Relaxed crystal structures

In2Se2S (I41md), relaxed in r2SCAN+rVV10:
{"group": "I4_1md", "cell": {"a": 7.421, "c": 11.952}, "sites": [["In", "8b", 0, 0.2388, 0], ["Se", "8b", 0, 0.24, 0.2171], ["S", "4a", 0, 0, 0.6297]]}

In2TeS2 (Cc), relaxed in r2SCAN+rVV10:
{"group": "Cc", "cell": {"a": 12.181, "b": 7.31, "c": 7.528, "beta": 119.61}, "sites": [["In", "4a", 0.458, 0.0856, 0.375], ["In", "4a", 0.7979, 0.0754, 0.3845], ["Te", "4a", 0.0239, 0.0957, 0.0856], ["S", "4a", 0.3263, 0.0909, -0.0072], ["S", "4a", 0.6627, 0.0892, 0.0034]]}

MgIn2N2 (R-3m), relaxed in r2SCAN+rVV10:
{"group": "R-3m", "cell": {"a": 3.294, "c": 23.013}, "sites": [["Mg", "3a", 0, 0, 0], ["In", "6c", 0, 0, 0.4392], ["N", "6c", 0, 0, 0.277]]}
